Relaxed surfaces of HfGeAs (P4/nmm)

Miller indices refer to the conventional cell with roughly a = 3.7 Å, c = 7.9 Å. A slab's termination, or an adsorbate's site, needn't be the most stable one. Unless it was free, the lattice is the bulk crystal's, which may come from another functional.

A (001) slab (4 As, 4 Ge and 4 Hf atoms), relaxed in r2SCAN:
12
Lattice="3.657 0 0 0 3.657 0 0 0 29.6182" pbc="T T F"
As 2.743 2.743 7.602
Hf 0.914 0.914 8.451
Ge 2.743 0.914 10.689
Ge 0.914 2.743 10.689
Hf 2.743 2.743 12.904
As 0.914 0.914 13.825
As 2.743 2.743 15.793
Hf 0.914 0.914 16.714
Ge 2.743 0.914 18.929
Ge 0.914 2.743 18.929
Hf 2.743 2.743 21.167
As 0.914 0.914 22.016
